Relaxed surfaces of CsAgS (P4/nmm)

Miller indices refer to the conventional cell with roughly a = 4.6 Å, c = 7.7 Å. A slab's termination, or an adsorbate's site, needn't be the most stable one. Unless it was free, the lattice is the bulk crystal's, which may come from another functional.

A (001) slab (4 Ag, 4 Cs and 4 S atoms), relaxed in r2SCAN+rVV10:
12
Lattice="4.4812 0 0 0 4.4812 0 0 0 30.1533" pbc="T T F"
Cs 1.12 1.12 8.211
S 3.361 3.361 9.527
Ag 3.361 1.12 11.022
Ag 1.12 3.361 11.022
S 1.12 1.12 12.528
Cs 3.361 3.361 13.834
Cs 1.12 1.12 16.32
S 3.361 3.361 17.626
Ag 3.361 1.12 19.131
Ag 1.12 3.361 19.131
S 1.12 1.12 20.626
Cs 3.361 3.361 21.942

A (001) slab (6 Ag, 6 Cs and 6 S atoms), relaxed in r2SCAN+rVV10 with the first 6 atoms held:
18
Lattice="4.4812 0 0 0 4.4812 0 0 0 38.304" pbc="T T F"
Cs 1.12 1.12 16.341
S 3.361 3.361 17.633
Ag 3.361 1.12 19.152
Ag 1.12 3.361 19.152
S 1.12 1.12 20.671
Cs 3.361 3.361 21.963
Cs 1.12 1.12 8.211
S 3.361 3.361 9.527
Ag 3.361 1.12 11.022
Ag 1.12 3.361 11.022
S 1.12 1.12 12.528
Cs 3.361 3.361 13.834
Cs 1.12 1.12 24.47
S 3.361 3.361 25.776
Ag 3.361 1.12 27.282
Ag 1.12 3.361 27.282
S 1.12 1.12 28.777
Cs 3.361 3.361 30.093
